Relaxed surfaces of ZnSiP2 (I-42d)

Miller indices refer to the conventional cell with roughly a = 5.4 Å, c = 10.4 Å. A slab's termination, or an adsorbate's site, needn't be the most stable one. Unless it was free, the lattice is the bulk crystal's, which may come from another functional.

A (110) slab (8 P, 4 Si and 4 Zn atoms), relaxed in r2SCAN:
16
Lattice="6.4688 0 0 -1.9985 6.1523 0 0 0 19.7716" pbc="T T F"
P 2.358 5.437 6.668
P -0.032 2.224 6.973
Zn 2.07 3.265 7.413
Si 6.171 0.067 7.488
Zn 1.42 6.101 8.799
Si -0.917 3.011 8.872
P -0.833 5.282 8.877
P 3.411 2.3 9.037
P 0.177 2.3 10.734
Si 2.317 3.011 10.9
P 2.401 5.282 10.895
Zn -1.814 6.101 10.973
Si 2.936 0.067 12.284
Zn 5.304 3.265 12.359
P 3.202 2.224 12.799
P -0.876 5.437 13.104

A (110) slab with CO added as an adsorbate (1 C, 1 O, 8 P, 4 Si and 4 Zn atoms), relaxed in r2SCAN with the first 8 atoms held:
18
Lattice="6.4688 0 0 -1.9985 6.1523 0 0 0 19.7716" pbc="T T F"
P 2.358 5.437 5.418
P -0.032 2.224 5.723
Si 6.171 0.067 6.238
Zn 2.07 3.265 6.163
Zn 1.42 6.101 7.549
Si -0.917 3.011 7.622
P -0.833 5.282 7.627
P 3.411 2.3 7.787
P 0.17 2.304 9.483
Si 2.314 3.01 9.64
P 2.4 5.279 9.653
Zn -1.816 6.101 9.705
Si 2.918 0.046 11.034
Zn 5.417 3.097 11.304
P 3.182 2.205 11.539
P -0.896 5.398 11.823
C -0.149 2.301 13.071
O 0.12 2.152 14.154

A (110) slab with CO added as an adsorbate (1 C, 1 O, 8 P, 4 Si and 4 Zn atoms), relaxed in r2SCAN with the first 8 atoms held:
18
Lattice="6.4688 0 0 -1.9985 6.1523 0 0 0 19.7716" pbc="T T F"
P 2.358 5.437 5.418
P -0.032 2.224 5.723
Si 6.171 0.067 6.238
Zn 2.07 3.265 6.163
Zn 1.42 6.101 7.549
Si -0.917 3.011 7.622
P -0.833 5.282 7.627
P 3.411 2.3 7.787
P 0.18 2.297 9.49
Si 2.32 3.022 9.644
P 2.397 5.287 9.61
Zn -1.826 6.089 9.716
Zn 5.341 3.313 11.107
Si 3.074 0.062 11.185
P 3.233 2.29 11.555
P -0.887 5.487 11.824
C 1.996 5.702 12.813
O 2.35 5.384 13.838
